Relaxed point defects in Na3AsO3S (R3c)

Each is one defect in a periodic cell, named by the atoms that it adds and removes. Nearby atoms may have rearranged, and its site needn't be the most stable one. Unless it was free, the lattice is the bulk crystal's, which may come from another functional.

Na in place of one O atom (As8Na25O23S8, charge +1), loosely relaxed in r2SCAN:
64
Lattice="0 9.9247 3.9567 8.5951 -4.9624 3.9567 8.5951 4.9624 -3.9567" pbc="T T T"
S 8.372 4.819 -2.84
Na 10.012 7.916 -1.668
S 4.245 2.49 -0.921
S 12.929 2.494 -0.873
S 8.522 10.026 -0.877
As 8.506 4.909 -0.673
O 9.282 6.346 -0.19
O 9.394 3.559 -0.14
O 6.915 4.861 -0.078
Na 11.432 5.135 -0.07
Na 1.523 1.472 0.014
Na 7.277 2.284 -0.024
Na 6.928 7.326 -0.004
Na 15.735 2.455 0.163
S 12.934 7.429 1.01
S 8.569 -0.119 1.138
S 4.32 7.484 1.086
As 4.219 2.489 1.249
As 12.811 2.489 1.31
As 8.569 9.924 1.289
O 3.179 1.189 1.682
O 11.95 1.109 1.808
O 5.799 2.27 1.836
O 3.545 3.934 1.846
O 12.037 3.908 1.839
O 7.791 8.501 1.799
O 10.187 9.935 1.814
Na 5.658 -0.134 1.946
Na 14.106 -0.139 1.94
O 14.394 2.432 1.939
Na 9.781 7.193 1.901
Na 5.665 10.087 1.895
O 7.744 11.284 1.89
Na 10.179 12.328 1.93
Na 9.941 2.716 2.002
Na 6.023 4.754 2.025
Na 14.423 4.883 1.985
As 4.391 7.352 3.237
As 12.845 7.428 3.18
As 8.578 -0.062 3.309
S 8.628 4.964 3.256
O 11.217 7.369 3.653
O 5.267 6.01 3.803
O 13.674 6.081 3.801
O 2.786 7.29 3.816
Na 7.234 7.583 3.786
O 5.146 8.777 3.82
O 13.543 8.862 3.778
Na 11.314 9.927 3.81
O 9.355 -1.489 3.861
O 6.977 -0.077 3.878
O 9.384 1.326 3.857
Na 15.698 7.554 3.937
Na 3.006 9.575 3.905
Na 11.544 0.311 3.965
Na 3.049 4.885 3.978
Na 11.458 4.905 3.982
Na 7.091 2.435 4.066
As 8.492 5.195 5.518
Na 10.349 7.654 5.62
Na 9.844 2.478 5.944
O 7.796 3.653 5.938
Na 5.633 4.983 5.857
O 10.18 5.123 6.039

Na in place of one O atom (As8Na25O23S8, charge -1), loosely relaxed in r2SCAN:
64
Lattice="0 9.9247 3.9567 8.5951 -4.9624 3.9567 8.5951 4.9624 -3.9567" pbc="T T T"
S 8.456 4.845 -2.874
Na 9.94 7.987 -1.7
S 4.188 2.535 -0.943
S 12.957 2.504 -0.876
As 8.579 4.909 -0.702
S 8.513 9.984 -0.623
O 9.486 3.575 -0.167
O 9.334 6.346 -0.201
Na 1.605 1.543 -0.147
O 6.982 4.834 -0.114
Na 11.496 5.151 -0.075
Na 7.018 7.39 -0.079
Na 7.28 2.331 -0.043
S 8.557 -0.097 0.227
Na 15.822 2.613 0.256
S 12.912 7.444 1.038
S 4.349 7.42 1.077
As 4.214 2.499 1.23
As 12.815 2.482 1.307
Na 10.154 -1.909 1.565
O 3.168 1.218 1.681
O 11.947 1.101 1.805
O 5.806 2.276 1.781
O 12.041 3.892 1.845
O 7.651 8.381 1.769
As 8.535 9.878 1.806
O 10.279 9.861 1.802
Na 5.928 -0.103 1.857
Na 14.138 -0.145 1.941
O 14.392 2.381 1.942
O 3.594 3.953 1.859
Na 9.783 7.262 1.879
Na 14.198 9.921 1.902
Na 5.676 10.064 1.863
O 7.692 11.406 1.866
Na 10.095 12.244 1.88
Na 9.917 2.608 2.032
Na 6.018 4.772 2.002
Na 14.579 4.873 2.061
S 8.64 4.925 3.237
As 4.372 7.349 3.226
As 12.809 7.402 3.207
As 8.612 0.013 3.281
O 11.192 7.309 3.704
O 5.279 6.03 3.81
O 13.639 6.047 3.802
O 2.774 7.24 3.815
Na 7.206 7.484 3.751
O 5.057 8.798 3.82
O 13.514 8.835 3.808
Na 11.352 9.984 3.766
Na 2.887 4.885 3.907
Na 15.724 7.473 3.913
O 9.386 -1.445 4.007
O 6.984 -0.034 3.971
Na 11.427 0.294 4.024
O 9.377 1.408 4.04
Na 11.452 4.842 4.015
Na 7.144 2.372 4.149
Na 2.891 9.479 4.096
As 8.537 5.193 5.505
O 7.704 3.728 5.956
Na 9.727 2.37 6.06
O 10.194 4.957 6.05

Na in place of one O atom (As8Na25O23S8, charge +2, atomic moments summing to 0.7 μB), loosely relaxed in r2SCAN:
64
Lattice="0 9.9247 3.9567 8.5951 -4.9624 3.9567 8.5951 4.9624 -3.9567" pbc="T T T"
S 8.613 4.971 -2.936
Na 10.018 7.744 -1.832
S 8.454 9.967 -0.954
S 4.278 2.391 -0.804
S 12.934 2.437 -0.85
As 8.578 4.955 -0.735
O 9.478 3.611 -0.206
O 6.972 4.808 -0.201
Na 7.245 2.366 -0.052
O 9.257 6.396 -0.148
Na 6.936 7.299 0.02
Na 11.412 5.116 0.083
Na 2.91 5.34 0.179
Na 15.82 2.516 0.334
Na 2.894 -0.482 0.57
S 8.501 0.022 1.125
S 4.344 7.448 1.166
S 12.78 7.387 1.153
As 8.498 9.926 1.211
As 12.785 2.359 1.326
As 4.277 2.483 1.37
O 10.119 9.851 1.729
Na 10.946 -1.171 1.766
O 11.919 0.948 1.781
O 7.672 8.56 1.789
O 7.779 11.348 1.816
O 5.891 2.406 1.893
Na 9.888 2.613 1.917
O 11.993 3.751 1.889
O 3.542 3.931 1.878
Na 5.942 4.857 1.943
Na 9.856 7.39 1.932
Na 14.168 9.927 1.911
Na 10.059 12.241 1.942
Na 14.157 -0.187 1.953
Na 5.632 -0.1 2.022
O 3.392 1.159 1.971
O 14.351 2.305 1.982
Na 14.343 4.827 2.048
Na 5.632 10.074 1.99
Na 1.288 7.289 2.057
S 8.612 5.01 2.985
Na 10.223 -3.437 3.145
As 8.567 -0.012 3.298
As 4.367 7.367 3.323
As 12.789 7.409 3.326
Na 11.407 10.026 3.521
O 9.457 -1.414 3.749
Na 7.208 7.725 3.81
O 13.591 8.824 3.847
O 6.986 -0.121 3.92
O 9.349 1.385 3.872
Na 3.004 4.828 3.932
O 5.309 6.05 3.857
O 13.593 6.024 3.89
O 2.764 7.224 3.897
O 11.182 7.482 3.885
Na 15.698 7.618 3.91
O 5.056 8.808 3.928
Na 6.846 2.324 3.995
Na 11.573 4.74 3.958
As 8.572 4.918 5.143
O 7.538 3.688 5.726
O 10.135 4.66 5.794

Na in place of one S atom (As8Na25O24S7, charge +3), loosely relaxed in r2SCAN:
64
Lattice="0 9.9247 3.9567 8.5951 -4.9624 3.9567 8.5951 4.9624 -3.9567" pbc="T T T"
Na 5.571 4.843 -1.893
Na 10.415 2.318 -1.638
S 4.392 2.545 -0.888
S 8.645 9.904 -0.94
S 12.949 2.51 -0.827
Na 7.288 2.238 -0.068
Na 11.666 5.245 -0.003
Na 6.839 7.557 0.041
Na 11.602 9.661 0.004
O 9.285 3.518 0.202
O 7.002 5.17 0.202
O 9.568 6.315 0.248
Na 9.083 13.533 0.17
As 8.612 4.992 0.631
S 8.647 -0.086 1.075
S 13.031 7.478 1.116
S 4.146 7.469 1.201
As 8.672 10.153 1.21
As 12.93 2.442 1.335
As 4.273 2.498 1.29
O 8.167 11.771 1.547
O 3.325 1.161 1.783
O 3.507 3.915 1.841
O 10.24 9.952 1.846
Na 10.318 -2.399 1.917
O 12.083 1.066 1.872
O 5.865 2.391 1.869
O 14.548 2.352 1.876
O 12.155 3.855 1.885
Na 14.461 4.845 1.874
O 7.65 8.96 1.864
Na 5.628 10.082 1.911
Na 5.549 -0.074 1.951
Na 10.133 2.401 2.002
Na 1.428 2.71 2.044
Na 14.126 10.15 1.97
Na 5.556 4.998 2.075
Na 9.856 7.64 2.117
S 8.204 5.195 3.025
As 8.575 -0.081 3.251
As 12.911 7.435 3.281
As 4.117 7.55 3.38
Na 15.577 7.188 3.528
Na 3.028 10.134 3.691
Na 7.145 -2.471 3.84
O 9.381 -1.467 3.842
O 6.959 -0.086 3.779
O 9.335 1.341 3.794
O 13.685 6.002 3.803
O 11.302 7.437 3.813
O 5.026 8.913 3.846
Na 11.474 0.126 3.913
Na 7.017 2.351 3.879
Na 11.672 4.84 3.907
O 2.502 7.76 3.926
Na 7.077 7.78 3.948
O 13.761 8.795 3.871
O 4.816 6.129 3.97
Na 11.368 9.827 3.972
As 8.615 4.999 5.3
Na 10.003 2.132 5.753
O 10.226 5.168 5.755
O 7.639 6.267 5.815
O 8.064 3.508 5.894

Na in place of one S atom (As8Na25O24S7, charge -1), loosely relaxed in r2SCAN:
64
Lattice="0 9.9247 3.9567 8.5951 -4.9624 3.9567 8.5951 4.9624 -3.9567" pbc="T T T"
Na 5.284 4.665 -1.694
S 12.779 2.288 -0.987
As 8.522 4.839 -1.039
S 8.551 9.815 -1.004
S 4.404 2.268 -0.737
O 9.295 6.305 -0.435
O 9.46 3.554 -0.275
O 6.961 4.83 -0.2
Na 7.049 7.21 -0.169
O 0.806 0.857 -0.069
Na 11.322 5.05 -0.054
Na 7.334 2.432 0.004
Na 2.843 -0.091 0.228
Na 15.918 0.024 0.321
S 8.498 0.065 1.039
S 4.175 7.57 1.046
As 12.918 2.314 1.169
S 13.08 7.551 1.233
As 8.568 9.811 1.173
As 4.41 2.455 1.44
O 14.563 2.134 1.613
Na 1.44 2.435 1.632
O 12.302 3.804 1.733
Na 9.745 7.145 1.728
O 7.677 8.478 1.734
O 10.179 9.722 1.711
O 7.875 11.262 1.749
O 12.013 1.023 1.829
O 3.45 3.8 1.83
Na 14.393 4.906 1.846
Na 9.925 2.928 1.873
Na 6.317 4.915 1.94
Na 10.133 12.218 1.906
Na 5.636 -0.297 1.964
O 3.693 1.03 2.041
O 6.004 2.599 1.994
Na 5.731 10.001 1.972
Na 10.453 -2.259 2.08
S 8.766 5.059 3.048
As 8.576 0.198 3.2
As 4.273 7.404 3.214
As 13.01 7.521 3.402
O 9.258 1.653 3.745
O 5.1 5.992 3.664
Na 15.802 7.192 3.738
O 9.576 -1.057 3.765
O 7.006 -0.034 3.815
Na 11.447 4.947 3.776
O 2.665 7.377 3.796
O 5.071 8.768 3.834
Na 11.078 9.926 3.837
Na 7.56 -2.321 3.92
Na 3.038 4.727 3.869
O 13.679 6.017 3.865
Na 7.358 7.342 3.928
O 11.415 7.631 3.955
O 13.983 8.784 4.022
Na 11.43 0.304 4.059
Na 7.327 2.915 4.065
Na 5.792 5.166 5.717
Na 9.849 2.362 5.876
O 7.638 6.395 5.996
As 9.025 5.309 6.146
O 8.127 3.778 6.38

Na in place of one S atom (As8Na25O24S7, charge -3), loosely relaxed in r2SCAN:
64
Lattice="0 9.9247 3.9567 8.5951 -4.9624 3.9567 8.5951 4.9624 -3.9567" pbc="T T T"
As 8.659 4.933 -1.128
S 4.3 2.424 -0.844
S 8.636 9.978 -0.83
S 12.923 2.496 -0.583
O 7.015 4.754 -0.574
O 9.298 6.379 -0.355
O 9.505 3.622 -0.341
Na 7.357 2.532 0.01
Na 11.425 4.996 -0.043
Na 7.09 7.133 0.012
Na 11.68 9.804 0.141
Na 3.099 -0.244 0.202
S 4.345 7.439 0.289
S 12.88 7.361 1.117
S 8.593 0.055 1.152
As 4.28 2.483 1.315
As 8.61 9.908 1.347
O 3.518 3.92 1.845
Na 5.66 5.057 1.799
O 7.758 8.532 1.845
Na 13.97 -0.188 1.923
O 12.009 0.982 1.887
O 3.398 1.156 1.917
O 5.875 2.405 1.87
As 12.891 2.493 1.918
O 14.653 2.489 1.852
Na 9.856 3.049 1.894
O 12.022 4.015 1.913
Na 14.449 4.884 1.934
Na 9.719 7.064 1.879
O 10.208 9.839 1.926
O 7.806 11.309 1.89
Na 5.561 -0.132 2.042
Na 1.418 2.847 2.034
Na 5.701 9.827 2.012
Na 10.19 -2.488 2.092
Na 1.389 7.351 2.141
Na 10.5 12.186 2.145
S 8.095 5.068 2.586
As 8.59 0.167 3.309
As 4.339 7.315 3.333
As 12.833 7.384 3.277
Na 6.998 -2.232 3.773
O 11.229 7.334 3.842
O 13.615 8.794 3.83
O 9.419 -1.208 3.914
O 6.981 0.124 3.865
O 9.334 1.588 3.867
Na 7.061 2.791 3.909
O 13.701 6.039 3.872
Na 15.667 7.324 3.908
Na 8.583 -4.787 4.008
Na 11.422 0.247 3.966
Na 7.167 7.32 3.999
O 2.705 7.367 4.039
O 5.174 8.737 4.025
Na 11.351 9.924 3.951
Na 11.551 4.846 4.073
O 5.078 5.938 4.126
As 8.917 4.923 5.394
O 7.974 6.34 6.007
Na 5.839 5.223 6.069
O 7.927 3.679 6.263
O 10.299 5.143 6.547

Na in place of one S atom (As8Na25O24S7, charge +2, atomic moments summing to 0.8 μB), loosely relaxed in r2SCAN:
64
Lattice="0 9.9247 3.9567 8.5951 -4.9624 3.9567 8.5951 4.9624 -3.9567" pbc="T T T"
Na 10.44 2.238 -1.684
S 8.622 9.915 -0.957
S 4.402 2.527 -0.898
S 12.955 2.544 -0.85
Na 7.312 2.353 -0.161
O 9.414 3.64 -0.174
O 6.958 5.021 -0.083
Na 11.537 5.197 -0.093
O 9.375 6.455 -0.076
Na 6.944 7.495 -0.058
Na 9.175 13.578 0.214
As 8.589 5.019 0.403
S 8.599 -0.053 1.091
S 12.954 7.437 1.139
S 4.181 7.488 1.196
As 8.672 10.084 1.201
As 4.334 2.536 1.278
As 12.874 2.487 1.313
O 8.164 11.685 1.581
O 12.012 1.118 1.837
O 3.403 1.196 1.788
O 3.576 3.957 1.822
O 7.662 8.875 1.842
O 10.244 9.868 1.821
O 5.926 2.439 1.861
O 14.486 2.394 1.867
O 12.11 3.903 1.865
Na 14.406 4.88 1.905
Na 5.638 10.016 1.919
Na 10.266 -2.458 1.989
Na 14.108 -0.088 2.037
Na 5.617 -0.037 1.96
Na 10.029 2.598 1.954
Na 1.469 2.752 2.01
Na 5.763 4.97 2.027
Na 9.85 7.494 2.016
Na 14.141 10.128 2.02
As 8.59 -0.018 3.267
S 8.566 4.953 3.274
As 12.822 7.407 3.305
As 4.191 7.498 3.37
Na 15.519 7.214 3.659
O 6.984 -0.034 3.83
O 9.358 1.405 3.788
O 13.614 5.994 3.848
O 11.213 7.394 3.837
Na 3.092 10.092 3.754
Na 7.165 -2.427 3.898
O 9.416 -1.39 3.854
Na 11.491 0.195 3.916
Na 7.041 2.422 3.942
Na 3.041 4.726 3.938
O 4.949 6.089 3.926
O 2.576 7.628 3.939
O 13.641 8.788 3.888
O 5.065 8.869 3.874
Na 11.496 4.853 3.953
Na 7.13 7.657 4.013
Na 11.284 9.789 3.995
As 8.562 4.996 5.455
Na 9.96 2.208 5.784
O 7.625 6.307 5.972
O 7.949 3.534 6.102
O 10.141 5.119 6.09

Na in place of one S atom (As8Na25O24S7, charge -2, atomic moments summing to 0.7 μB), loosely relaxed in r2SCAN:
64
Lattice="0 9.9247 3.9567 8.5951 -4.9624 3.9567 8.5951 4.9624 -3.9567" pbc="T T T"
As 8.549 4.906 -1.023
S 4.271 2.456 -0.861
S 8.625 9.967 -0.814
S 12.9 2.514 -0.586
O 9.436 3.576 -0.322
O 6.969 4.777 -0.289
O 9.272 6.334 -0.301
Na 11.369 4.989 -0.064
Na 11.352 0.016 0.005
Na 7.32 2.423 0.004
Na 7.085 7.245 -0.016
Na 0.115 0.053 0.072
S 4.34 7.49 0.289
S 12.869 7.435 1.132
S 8.612 -0.003 1.177
As 4.254 2.498 1.308
As 8.622 9.903 1.361
O 3.332 1.157 1.828
Na 10.008 2.729 1.808
O 11.965 1.026 1.895
O 5.846 2.404 1.888
O 14.652 2.415 1.871
As 12.898 2.504 1.936
O 3.525 3.935 1.87
O 12.067 4.038 1.869
Na 14.401 4.901 1.929
Na 5.88 4.997 1.897
Na 9.83 7.158 1.866
O 7.825 8.492 1.879
Na 5.709 9.857 1.92
O 10.229 9.893 1.916
O 7.758 11.268 1.898
Na 10.183 -2.477 2.033
Na 14.008 -0.137 2.006
Na 5.484 -0.154 2.068
Na 1.418 2.826 2.085
Na 1.435 7.383 2.065
Na 10.528 12.235 2.108
Na 14.243 10.306 2.188
S 8.533 4.895 2.729
As 8.598 0.098 3.342
As 4.389 7.386 3.281
As 12.83 7.426 3.299
O 11.22 7.393 3.848
Na 6.977 -2.236 3.86
O 9.396 -1.292 3.941
O 6.98 0.114 3.877
O 9.364 1.51 3.889
O 13.676 6.057 3.86
Na 15.645 7.292 3.912
O 13.633 8.812 3.884
Na 3.128 9.815 3.868
Na 11.457 0.256 3.994
Na 7.033 2.594 3.968
Na 3.124 4.917 4.048
Na 11.459 4.858 3.954
O 2.75 7.451 3.994
O 5.195 8.82 3.972
O 5.201 6.017 4.056
Na 7.179 7.524 4.065
As 8.591 4.986 5.365
O 10.209 5.014 6.095
O 7.896 3.604 6.222
O 7.852 6.352 6.222

Na in place of one As atom (As7Na25O24S8, charge -4), relaxed in r2SCAN:
64
Lattice="0 9.9247 3.9567 8.5951 -4.9624 3.9567 8.5951 4.9624 -3.9567" pbc="T T T"
S 8.594 4.96 -3.116
Na 9.917 2.766 -2.124
Na 6.032 4.916 -2.125
Na 9.835 7.203 -2.127
S 4.186 2.323 -0.874
S 13.087 2.466 -0.876
S 8.511 10.102 -0.872
Na 8.598 4.964 -0.315
Na 10.716 0.943 -0.099
Na 4.056 5.139 -0.1
Na 11.015 8.801 -0.101
Na 7.434 2.647 0.031
O 9.759 3.087 0.041
O 6.391 4.901 0.038
Na 11.187 5.116 0.031
O 9.643 6.906 0.038
Na 7.166 7.13 0.028
S 8.508 -0.142 1.191
S 13.061 7.436 1.19
S 4.219 7.592 1.191
As 4.302 2.367 1.292
As 12.991 2.543 1.29
As 8.495 9.977 1.294
O 3.449 1.01 1.864
O 12.083 1.223 1.858
O 5.904 2.237 1.868
O 14.593 2.482 1.861
O 3.612 3.814 1.859
O 12.304 3.996 1.868
O 7.581 8.655 1.87
O 10.093 9.851 1.859
O 7.746 11.394 1.867
Na 5.578 -0.144 2.043
Na 14.529 4.904 2.042
Na 5.68 10.132 2.043
Na 10.126 2.693 2.137
Na 5.867 4.776 2.137
Na 9.791 7.417 2.138
S 8.598 4.954 3.012
As 8.601 -0.05 3.356
As 4.252 7.467 3.356
As 12.934 7.473 3.355
Na 7.358 -2.734 3.894
O 9.378 -1.452 3.895
O 6.988 -0.03 3.917
O 9.311 1.409 3.861
Na 7.03 2.345 3.902
Na 11.648 4.914 3.905
O 5.167 6.126 3.86
O 13.728 6.069 3.918
O 11.315 7.352 3.86
O 2.65 7.491 3.898
Na 7.109 7.632 3.906
Na 15.876 7.736 3.899
O 13.756 8.848 3.896
O 5.07 8.857 3.917
Na 2.552 9.881 3.897
As 8.595 4.96 5.185
O 7.702 3.602 5.683
O 10.219 4.867 5.683
O 7.862 6.413 5.679
Na 9.952 2.348 5.902
Na 5.656 5.095 5.899
Na 10.18 7.442 5.899

Na in place of one As atom (As7Na25O24S8, charge -3, atomic moments summing to 0.8 μB), relaxed in r2SCAN:
64
Lattice="0 9.9247 3.9567 8.5951 -4.9624 3.9567 8.5951 4.9624 -3.9567" pbc="T T T"
S 8.596 4.962 -2.999
Na 9.979 2.706 -2.138
Na 5.949 4.893 -2.138
Na 9.862 7.288 -2.14
S 4.218 2.345 -0.878
S 13.052 2.481 -0.877
S 8.515 10.064 -0.877
Na 8.599 4.965 -0.224
Na 10.76 0.847 -0.1
Na 3.948 5.147 -0.1
Na 11.076 8.888 -0.101
Na 7.419 2.566 0
O 9.757 3.088 0.026
O 6.392 4.904 0.026
Na 11.261 5.136 0
O 9.648 6.903 0.023
Na 7.119 7.185 -0.003
S 8.505 -0.124 1.178
S 13.046 7.427 1.178
S 4.236 7.583 1.177
As 4.314 2.389 1.287
As 12.966 2.541 1.288
As 8.508 9.957 1.288
O 12.056 1.217 1.849
O 3.62 3.838 1.848
O 10.11 9.833 1.848
O 3.452 1.043 1.869
O 5.92 2.277 1.856
O 14.563 2.464 1.87
O 12.263 3.988 1.858
O 7.608 8.624 1.857
O 7.775 11.378 1.871
Na 5.587 -0.135 2.024
Na 14.514 4.906 2.025
Na 5.685 10.118 2.025
Na 10.107 2.666 2.145
Na 5.849 4.805 2.144
Na 9.828 7.418 2.143
S 8.595 4.958 3.026
As 8.595 -0.055 3.346
As 4.249 7.472 3.345
As 12.94 7.471 3.346
Na 7.349 -2.717 3.914
O 9.383 -1.455 3.876
O 6.982 -0.057 3.906
O 9.3 1.401 3.865
Na 7.023 2.337 3.923
Na 11.657 4.914 3.925
O 5.16 6.135 3.866
O 13.751 6.078 3.907
O 11.326 7.352 3.864
O 2.643 7.49 3.876
Na 7.104 7.638 3.924
Na 15.869 7.72 3.915
O 5.051 8.872 3.904
O 13.757 8.854 3.878
Na 2.571 9.884 3.914
As 8.594 4.96 5.202
O 7.716 3.6 5.716
O 10.211 4.882 5.715
O 7.851 6.401 5.713
Na 9.952 2.331 5.894
Na 5.638 5.104 5.894
Na 10.195 7.451 5.893

As in place of one O atom (As9Na24O23S8, charge +1), relaxed in r2SCAN:
64
Lattice="0 9.9247 3.9567 8.5951 -4.9624 3.9567 8.5951 4.9624 -3.9567" pbc="T T T"
S 8.627 4.998 -2.802
S 8.631 9.928 -0.967
S 12.797 2.432 -0.83
S 4.493 2.46 -0.847
As 8.608 4.953 -0.635
Na 7.294 2.378 -0.123
O 9.4 3.541 -0.1
O 6.99 4.931 -0.099
O 9.405 6.35 -0.076
Na 3.016 5.124 0.044
Na 11.511 5.123 -0.006
Na 6.892 7.327 0.02
Na 16.2 2.581 0.851
S 4.212 7.432 1.07
S 12.914 7.427 1.112
As 8.595 9.966 1.197
S 8.498 -0.793 1.297
As 4.445 2.381 1.318
As 12.791 2.441 1.329
O 7.684 8.627 1.711
O 10.179 9.843 1.816
O 7.872 11.392 1.777
Na 14.189 -0.091 1.942
O 3.527 1.052 1.858
O 11.917 1.072 1.851
O 6.057 2.249 1.859
O 3.732 3.816 1.891
O 12.07 3.89 1.863
Na 5.693 10.101 1.928
Na 5.559 -0.292 1.984
O 14.356 2.384 1.995
Na 9.973 2.844 1.994
Na 5.905 4.8 1.965
Na 14.401 4.88 2.017
Na 9.912 7.378 1.961
Na 10.177 12.338 1.957
Na 10.609 -2.565 2.093
Na 1.668 2.622 2.136
S 8.629 5.076 3.047
As 4.159 7.426 3.236
Na 6.927 7.42 3.327
As 12.911 7.441 3.289
As 8.649 -0.082 3.448
O 9.256 1.483 3.634
O 4.996 6.03 3.747
O 13.735 6.064 3.848
O 2.559 7.402 3.806
O 11.302 7.428 3.843
O 4.96 8.832 3.767
O 13.678 8.862 3.826
Na 2.974 4.82 3.89
Na 11.636 4.853 3.921
Na 15.818 7.759 3.913
Na 11.305 9.849 3.874
O 7.051 -0.133 4.003
Na 7.027 2.427 3.971
Na 2.681 9.825 3.977
O 9.681 -1.235 4.136
As 8.674 5.202 5.226
Na 9.833 2.486 5.841
O 7.72 3.886 5.788
Na 5.507 5.015 5.792
O 10.281 4.972 5.781
As 7.481 7.167 6.008

As in place of one O atom (As9Na24O23S8, charge +3), loosely relaxed in r2SCAN:
64
Lattice="0 9.9247 3.9567 8.5951 -4.9624 3.9567 8.5951 4.9624 -3.9567" pbc="T T T"
S 8.573 4.778 -2.958
Na 5.367 4.874 -1.632
S 4.484 2.376 -0.891
S 8.596 9.851 -0.87
S 12.907 2.547 -0.835
As 8.573 4.916 -0.634
O 9.383 6.344 -0.256
O 9.469 3.557 -0.198
O 6.992 4.89 -0.078
Na 11.558 5.095 -0.096
Na 7.352 2.249 0.016
Na 7.038 7.368 0.041
Na 10.966 0.01 0.073
Na 7.332 12.114 0.074
Na 15.921 2.704 0.348
S 4.377 7.446 1.07
S 8.487 -0.098 1.168
S 13.019 7.491 1.164
As 12.854 2.449 1.33
As 4.372 2.46 1.272
As 8.788 9.81 1.31
Na 12.781 10.238 1.649
O 3.599 3.903 1.732
O 10.45 9.845 1.728
O 3.455 1.132 1.824
O 11.93 1.11 1.84
O 14.44 2.274 1.935
O 5.947 2.414 1.904
Na 1.523 2.637 1.908
O 12.166 3.91 1.87
Na 10.014 7.184 1.949
O 8.025 8.413 1.891
Na 10.258 12.33 1.9
Na 5.629 -0.11 1.975
Na 9.995 2.706 1.982
Na 5.92 4.862 2.013
Na 14.448 4.858 1.982
Na 5.839 10.052 2.008
O 8.031 11.189 1.954
Na 10.548 -2.349 2.092
S 8.604 4.902 3.165
As 4.335 7.461 3.233
As 8.577 0.046 3.325
As 13.037 7.428 3.286
As 15.367 9.945 3.345
Na 2.737 4.978 3.446
O 9.317 1.488 3.843
O 5.18 6.097 3.806
O 2.712 7.384 3.763
Na 7.162 7.647 3.831
O 5.088 8.869 3.814
O 9.453 -1.319 3.876
O 6.988 -0.007 3.938
Na 7.015 2.486 3.945
O 13.826 6.07 3.887
O 11.502 7.657 3.923
O 14.058 8.822 3.949
Na 2.854 9.879 3.871
Na 11.422 0.298 4.001
Na 11.71 4.741 3.988
As 8.711 5.422 5.263
Na 9.928 2.572 5.834
O 10.265 4.951 5.791
O 7.615 3.932 6.145

As in place of one O atom (As9Na24O23S8, charge -1), loosely relaxed in r2SCAN:
64
Lattice="0 9.9247 3.9567 8.5951 -4.9624 3.9567 8.5951 4.9624 -3.9567" pbc="T T T"
S 8.544 5.118 -2.789
S 8.663 9.843 -0.973
S 4.421 2.437 -0.889
S 12.717 2.526 -0.791
As 8.588 4.982 -0.636
Na 7.339 2.349 -0.058
O 9.41 3.579 -0.13
O 6.97 4.943 -0.084
O 9.392 6.377 -0.061
Na 11.479 5.099 -0.031
Na 2.982 5.162 0.03
Na 6.892 7.33 0.04
Na 16.202 2.77 0.756
S 8.699 0.134 1.077
S 4.258 7.436 1.105
S 12.895 7.393 1.112
As 8.619 9.919 1.192
As 4.39 2.389 1.279
As 12.815 2.514 1.362
O 7.903 11.372 1.725
O 3.481 1.053 1.821
O 5.986 2.314 1.849
O 3.649 3.817 1.847
O 7.689 8.609 1.751
O 10.205 9.81 1.806
Na 14.223 -0.053 1.906
O 12.094 1.075 1.91
O 12.009 3.911 1.91
Na 14.465 4.98 1.94
Na 14.03 10.007 1.899
Na 5.686 10.067 1.924
Na 5.725 -0.343 1.959
Na 1.596 2.587 2.017
O 14.402 2.572 1.982
Na 9.91 2.762 1.953
Na 5.939 4.807 2.018
Na 9.832 7.266 2.019
Na 10.163 12.311 1.982
S 8.553 4.94 3.104
As 8.723 0.057 3.247
As 4.212 7.406 3.271
As 12.874 7.399 3.291
Na 7.149 7.621 3.657
O 9.404 1.516 3.789
O 4.978 5.979 3.777
O 13.725 6.036 3.844
O 11.266 7.363 3.837
O 5.024 8.808 3.801
O 13.611 8.827 3.847
O 9.688 -1.195 3.895
O 7.124 -0.054 3.855
Na 7.106 2.417 3.911
Na 2.973 4.772 3.869
Na 11.5 4.819 3.946
O 2.611 7.402 3.852
Na 15.81 7.765 3.905
Na 2.62 9.817 3.921
Na 11.289 9.856 3.967
As 8.544 4.962 5.371
O 7.832 3.435 5.792
O 10.227 4.784 5.794
Na 9.886 2.397 5.856
Na 10.331 7.364 5.975
As 7.511 6.765 6.187

As in place of one O atom (As9Na24O23S8, charge +2, atomic moments summing to 0.6 μB), loosely relaxed in r2SCAN:
64
Lattice="0 9.9247 3.9567 8.5951 -4.9624 3.9567 8.5951 4.9624 -3.9567" pbc="T T T"
S 8.658 4.918 -2.784
Na 5.658 4.889 -1.814
S 4.515 2.482 -0.862
S 8.495 9.924 -0.852
S 12.901 2.546 -0.823
As 8.679 4.946 -0.592
O 9.498 3.552 -0.066
O 9.493 6.356 -0.102
O 7.08 4.949 -0.025
Na 11.569 5.133 -0.018
Na 10.993 -0.003 0.071
Na 7.399 2.32 0.06
Na 7.023 7.34 0.051
Na 7.366 12.372 0.149
Na 15.951 2.471 0.292
S 4.301 7.468 1.036
S 12.977 7.535 1.14
S 8.506 -0.124 1.19
As 4.415 2.467 1.304
As 12.872 2.455 1.347
As 8.686 9.862 1.32
Na 12.525 10.426 1.401
O 10.346 9.869 1.736
O 3.533 1.115 1.848
O 11.993 1.081 1.833
O 3.612 3.884 1.785
O 5.991 2.425 1.937
Na 1.511 2.499 1.912
O 12.147 3.892 1.891
O 7.921 8.464 1.895
Na 5.642 -0.128 1.992
O 14.458 2.354 1.955
Na 10.019 2.67 2.027
Na 6.032 4.847 2.024
Na 14.475 4.816 2.015
Na 9.963 7.247 1.979
Na 5.764 10.139 1.999
O 7.953 11.247 1.976
Na 10.171 12.411 1.954
Na 10.573 -2.456 2.096
As 14.942 9.912 2.727
S 8.717 4.893 3.185
As 4.359 7.473 3.187
Na 2.558 4.955 3.329
As 12.997 7.417 3.264
As 8.601 -0.045 3.357
O 5.314 6.175 3.735
O 2.769 7.262 3.807
O 5.034 8.915 3.783
O 9.482 -1.412 3.88
Na 11.529 0.195 3.928
O 9.354 1.392 3.876
O 13.757 6.04 3.862
O 11.458 7.638 3.911
Na 7.17 7.658 3.859
O 14.07 8.748 3.881
O 7.01 -0.1 3.955
Na 7.061 2.438 3.994
Na 11.647 4.784 3.973
Na 2.781 9.837 3.987
As 8.709 5.354 5.312
Na 9.921 2.565 5.838
O 10.284 4.973 5.88
O 7.682 3.849 6.035
